Relaxed surfaces of PdIrO4 (P2/m)

Miller indices refer to the conventional cell with roughly a = 4.5 Å, b = 3.1 Å, c = 4.6 Å, beta = 90.3°. A slab's termination, or an adsorbate's site, needn't be the most stable one. Unless it was free, the lattice is the bulk crystal's, which may come from another functional.

A (10-1) slab (6 Ir, 24 O and 6 Pd atoms), relaxed in RPBE:
36
Lattice="3.1794 0 0 0 12.9421 0 0 0 23.3668" pbc="T T F"
O 0 3.189 7.072
O 0 9.66 7.072
O 1.59 1.219 8.081
O 1.59 7.69 8.081
O 1.59 5.096 8.16
O 1.59 11.567 8.16
Ir 1.59 3.152 8.275
Pd 0 6.389 8.263
Ir 1.59 9.623 8.275
Pd 0 12.86 8.263
O 0 3.127 9.507
O 0 9.598 9.507
O 0 0.325 10.503
O 0 6.796 10.503
O 1.59 4.65 11.367
O 1.59 11.121 11.367
Ir 1.59 0.1 11.683
Pd 0 3.336 11.683
Ir 1.59 6.571 11.683
Pd 0 9.807 11.683
O 1.59 2.022 12
O 1.59 8.493 12
O 0 6.347 12.863
O 0 12.818 12.864
O 0 3.544 13.859
O 0 10.016 13.859
Pd 0 0.283 15.104
Ir 1.59 3.52 15.092
Pd 0 6.754 15.104
Ir 1.59 9.991 15.092
O 1.59 1.575 15.207
O 1.59 8.046 15.207
O 1.59 5.453 15.286
O 1.59 11.924 15.286
O 0 3.483 16.295
O 0 9.954 16.295

A (10-1) slab with O added as an adsorbate (12 Ir, 49 O and 12 Pd atoms), relaxed in RPBE with the first 44 atoms held:
73
Lattice="6.3589 0 0 0 12.9421 0 0 0 23.3668" pbc="T T F"
O 0 3.188 5.823
O 3.179 3.188 5.823
O 0 9.659 5.823
O 3.179 9.659 5.823
O 1.59 1.217 6.832
O 4.769 1.217 6.832
O 1.59 7.688 6.832
O 4.769 7.688 6.832
O 1.59 5.095 6.911
O 4.769 5.095 6.911
O 1.59 11.566 6.911
O 4.769 11.566 6.911
Ir 1.59 3.15 7.026
Ir 4.769 3.15 7.026
Pd 0 6.387 7.014
Pd 3.179 6.387 7.014
Ir 1.59 9.621 7.026
Ir 4.769 9.621 7.026
Pd 0 12.858 7.014
Pd 3.179 12.858 7.014
O 0 3.126 8.258
O 3.179 3.126 8.258
O 0 9.597 8.258
O 3.179 9.597 8.258
O 0 0.325 9.254
O 3.179 0.325 9.254
O 0 6.796 9.254
O 3.179 6.796 9.254
O 1.59 4.65 10.116
O 4.769 4.65 10.116
O 1.59 11.121 10.116
O 4.769 11.121 10.116
Ir 1.59 0.1 10.433
Ir 4.769 0.1 10.433
Pd 0 3.336 10.433
Pd 3.179 3.336 10.433
Ir 1.59 6.571 10.433
Ir 4.769 6.571 10.433
Pd 0 9.807 10.433
Pd 3.179 9.807 10.433
O 1.59 2.022 10.751
O 4.769 2.022 10.751
O 1.59 8.493 10.751
O 4.769 8.493 10.751
O 0 6.37 11.621
O 3.179 6.412 11.62
O 0 12.817 11.646
O 3.179 12.769 11.591
O 3.179 3.804 12.54
O 0 3.652 12.597
O 0 10.014 12.632
O 3.179 10.028 12.625
O 1.649 1.571 13.424
O 4.709 1.571 13.424
Pd 3.179 0.229 13.758
Pd 0 0.359 13.797
Ir 1.639 3.456 13.781
Ir 4.72 3.456 13.781
Pd 0 6.705 13.903
Pd 3.179 6.703 13.918
O 1.589 8.018 13.92
O 4.77 8.018 13.92
Ir 1.588 9.975 13.863
Ir 4.771 9.975 13.863
O 1.594 11.909 14.09
O 4.765 11.909 14.09
O 1.574 5.389 14.192
O 4.785 5.389 14.192
O 3.179 3.302 14.977
O 0 2.942 15.052
O 0 9.908 15.069
O 3.179 9.895 15.06
O 0 1.642 15.527

A (10-1) slab with O added as an adsorbate (12 Ir, 49 O and 12 Pd atoms), relaxed in RPBE with the first 44 atoms held:
73
Lattice="6.3589 0 0 0 12.9421 0 0 0 23.3668" pbc="T T F"
O 0 3.188 5.823
O 3.179 3.188 5.823
O 0 9.659 5.823
O 3.179 9.659 5.823
O 1.59 1.217 6.832
O 4.769 1.217 6.832
O 1.59 7.688 6.832
O 4.769 7.688 6.832
O 1.59 5.095 6.911
O 4.769 5.095 6.911
O 1.59 11.566 6.911
O 4.769 11.566 6.911
Ir 1.59 3.15 7.026
Ir 4.769 3.15 7.026
Pd 0 6.387 7.014
Pd 3.179 6.387 7.014
Ir 1.59 9.621 7.026
Ir 4.769 9.621 7.026
Pd 0 12.858 7.014
Pd 3.179 12.858 7.014
O 0 3.126 8.258
O 3.179 3.126 8.258
O 0 9.597 8.258
O 3.179 9.597 8.258
O 0 0.325 9.254
O 3.179 0.325 9.254
O 0 6.796 9.254
O 3.179 6.796 9.254
O 1.59 4.65 10.116
O 4.769 4.65 10.116
O 1.59 11.121 10.116
O 4.769 11.121 10.116
Ir 1.59 0.1 10.433
Ir 4.769 0.1 10.433
Pd 0 3.336 10.433
Pd 3.179 3.336 10.433
Ir 1.59 6.571 10.433
Ir 4.769 6.571 10.433
Pd 0 9.807 10.433
Pd 3.179 9.807 10.433
O 1.59 2.022 10.751
O 4.769 2.022 10.751
O 1.59 8.493 10.751
O 4.769 8.493 10.751
O 0 6.343 11.612
O 3.179 6.347 11.612
O 0 12.815 11.612
O 3.179 12.819 11.613
O 3.177 3.555 12.562
O 3.177 10.014 12.593
O 6.356 10.016 12.591
O 6.355 3.534 12.783
Pd 3.176 0.266 13.828
Pd 6.355 0.276 13.799
Pd 3.175 6.767 13.845
Pd 6.354 6.757 13.832
Ir 1.585 9.989 13.824
Ir 4.767 9.989 13.824
Ir 1.648 3.518 13.925
Ir 4.703 3.517 13.927
O 4.768 8.05 13.915
O 1.583 8.05 13.912
O 1.601 1.556 13.951
O 4.75 1.556 13.956
O 1.583 11.915 13.99
O 4.768 11.915 13.995
O 1.601 5.471 14.054
O 4.749 5.472 14.06
O 6.356 9.95 15.03
O 3.175 9.95 15.03
O 3.175 3.476 15.098
O 0.677 3.475 15.603
O 5.676 3.473 15.606

A (10-1) slab (12 Ir, 48 O and 12 Pd atoms), relaxed in RPBE with the first 44 atoms held:
72
Lattice="6.3589 0 0 0 12.9421 0 0 0 23.3668" pbc="T T F"
O 0 3.188 5.823
O 3.179 3.188 5.823
O 0 9.659 5.823
O 3.179 9.659 5.823
O 1.59 1.217 6.832
O 4.769 1.217 6.832
O 1.59 7.688 6.832
O 4.769 7.688 6.832
O 1.59 5.095 6.911
O 4.769 5.095 6.911
O 1.59 11.566 6.911
O 4.769 11.566 6.911
Ir 1.59 3.15 7.026
Ir 4.769 3.15 7.026
Pd 0 6.387 7.014
Pd 3.179 6.387 7.014
Ir 1.59 9.621 7.026
Ir 4.769 9.621 7.026
Pd 0 12.858 7.014
Pd 3.179 12.858 7.014
O 0 3.126 8.258
O 3.179 3.126 8.258
O 0 9.597 8.258
O 3.179 9.597 8.258
O 0 0.325 9.254
O 3.179 0.325 9.254
O 0 6.796 9.254
O 3.179 6.796 9.254
O 1.59 4.65 10.116
O 4.769 4.65 10.116
O 1.59 11.121 10.116
O 4.769 11.121 10.116
Ir 1.59 0.1 10.433
Ir 4.769 0.1 10.433
Pd 0 3.336 10.433
Pd 3.179 3.336 10.433
Ir 1.59 6.571 10.433
Ir 4.769 6.571 10.433
Pd 0 9.807 10.433
Pd 3.179 9.807 10.433
O 1.59 2.022 10.751
O 4.769 2.022 10.751
O 1.59 8.493 10.751
O 4.769 8.493 10.751
O 0 6.347 11.612
O 3.179 6.347 11.612
O 0 12.819 11.613
O 3.179 12.818 11.613
O 0 3.554 12.608
O 3.179 3.554 12.608
O 0 10.023 12.609
O 3.179 10.024 12.609
Ir 1.59 3.532 13.842
Ir 4.769 3.532 13.842
Ir 1.59 10.003 13.842
Ir 4.769 10.003 13.842
Pd 0 0.296 13.86
Pd 3.179 0.296 13.86
O 1.59 1.588 13.947
O 4.769 1.588 13.947
Pd 0 6.767 13.86
Pd 3.179 6.767 13.86
O 1.59 8.058 13.948
O 4.769 8.058 13.948
O 1.589 5.465 14.022
O 4.77 5.465 14.022
O 1.59 11.935 14.023
O 4.769 11.935 14.023
O 0 3.494 15.047
O 3.179 3.498 15.046
O 0 9.966 15.047
O 3.179 9.965 15.047

A (10-1) slab with Cl added as an adsorbate (1 Cl, 12 Ir, 48 O and 12 Pd atoms), relaxed in RPBE with the first 44 atoms held:
73
Lattice="6.3589 0 0 0 12.9421 0 0 0 23.3668" pbc="T T F"
O 0 3.188 5.823
O 3.179 3.188 5.823
O 0 9.659 5.823
O 3.179 9.659 5.823
O 1.59 1.217 6.832
O 4.769 1.217 6.832
O 1.59 7.688 6.832
O 4.769 7.688 6.832
O 1.59 5.095 6.911
O 4.769 5.095 6.911
O 1.59 11.566 6.911
O 4.769 11.566 6.911
Ir 1.59 3.15 7.026
Ir 4.769 3.15 7.026
Pd 0 6.387 7.014
Pd 3.179 6.387 7.014
Ir 1.59 9.621 7.026
Ir 4.769 9.621 7.026
Pd 0 12.858 7.014
Pd 3.179 12.858 7.014
O 0 3.126 8.258
O 3.179 3.126 8.258
O 0 9.597 8.258
O 3.179 9.597 8.258
O 0 0.325 9.254
O 3.179 0.325 9.254
O 0 6.796 9.254
O 3.179 6.796 9.254
O 1.59 4.65 10.116
O 4.769 4.65 10.116
O 1.59 11.121 10.116
O 4.769 11.121 10.116
Ir 1.59 0.1 10.433
Ir 4.769 0.1 10.433
Pd 0 3.336 10.433
Pd 3.179 3.336 10.433
Ir 1.59 6.571 10.433
Ir 4.769 6.571 10.433
Pd 0 9.807 10.433
Pd 3.179 9.807 10.433
O 1.59 2.022 10.751
O 4.769 2.022 10.751
O 1.59 8.493 10.751
O 4.769 8.493 10.751
O 3.179 6.303 11.59
O 0 12.83 11.614
O 3.179 12.831 11.612
O 0 6.409 11.672
O 0 3.511 12.59
O 3.179 3.495 12.586
O 0 10.078 12.577
O 3.179 10.104 12.577
O 1.608 8.032 13.612
O 4.75 8.033 13.609
Ir 1.59 3.475 13.823
Ir 4.769 3.475 13.823
Pd 0 6.703 13.787
Pd 3.179 6.717 13.793
Ir 1.591 9.958 13.811
Ir 4.768 9.958 13.811
Pd 0 0.244 13.876
Pd 3.179 0.249 13.874
O 1.589 1.538 13.917
O 4.769 1.538 13.917
O 1.614 5.397 13.944
O 4.745 5.397 13.942
O 1.593 11.89 14.077
O 4.766 11.89 14.077
O 0 3.443 15.027
O 3.179 3.432 15.024
O 3.179 9.84 15.003
O 0 9.871 15.002
Cl 6.35 6.925 16.077

A (10-1) slab with Cl added as an adsorbate (1 Cl, 12 Ir, 48 O and 12 Pd atoms), relaxed in RPBE with the first 44 atoms held:
73
Lattice="6.3589 0 0 0 12.9421 0 0 0 23.3668" pbc="T T F"
O 0 3.188 5.823
O 3.179 3.188 5.823
O 0 9.659 5.823
O 3.179 9.659 5.823
O 1.59 1.217 6.832
O 4.769 1.217 6.832
O 1.59 7.688 6.832
O 4.769 7.688 6.832
O 1.59 5.095 6.911
O 4.769 5.095 6.911
O 1.59 11.566 6.911
O 4.769 11.566 6.911
Ir 1.59 3.15 7.026
Ir 4.769 3.15 7.026
Pd 0 6.387 7.014
Pd 3.179 6.387 7.014
Ir 1.59 9.621 7.026
Ir 4.769 9.621 7.026
Pd 0 12.858 7.014
Pd 3.179 12.858 7.014
O 0 3.126 8.258
O 3.179 3.126 8.258
O 0 9.597 8.258
O 3.179 9.597 8.258
O 0 0.325 9.254
O 3.179 0.325 9.254
O 0 6.796 9.254
O 3.179 6.796 9.254
O 1.59 4.65 10.116
O 4.769 4.65 10.116
O 1.59 11.121 10.116
O 4.769 11.121 10.116
Ir 1.59 0.1 10.433
Ir 4.769 0.1 10.433
Pd 0 3.336 10.433
Pd 3.179 3.336 10.433
Ir 1.59 6.571 10.433
Ir 4.769 6.571 10.433
Pd 0 9.807 10.433
Pd 3.179 9.807 10.433
O 1.59 2.022 10.751
O 4.769 2.022 10.751
O 1.59 8.493 10.751
O 4.769 8.493 10.751
O 0 6.348 11.615
O 3.179 6.371 11.618
O 0 12.819 11.618
O 3.179 12.834 11.621
O 0 3.549 12.598
O 3.179 3.551 12.599
O 3.179 10.042 12.613
O 0 10.026 12.664
Pd 0 0.291 13.846
Ir 1.589 3.523 13.831
Ir 4.77 3.523 13.831
Pd 0 6.758 13.847
Pd 3.179 0.285 13.866
O 1.589 1.587 13.916
O 4.77 1.587 13.916
Pd 3.179 6.757 13.868
Ir 1.635 10.001 13.854
Ir 4.724 10.001 13.854
O 1.588 5.451 14.002
O 4.771 5.451 14.002
O 1.596 8.052 14.013
O 4.763 8.052 14.013
O 1.589 11.925 14.114
O 4.769 11.925 14.114
O 0 3.486 15.038
O 3.179 3.488 15.038
O 3.179 9.947 15.066
O 0 9.853 15.181
Cl 0 10.676 16.695
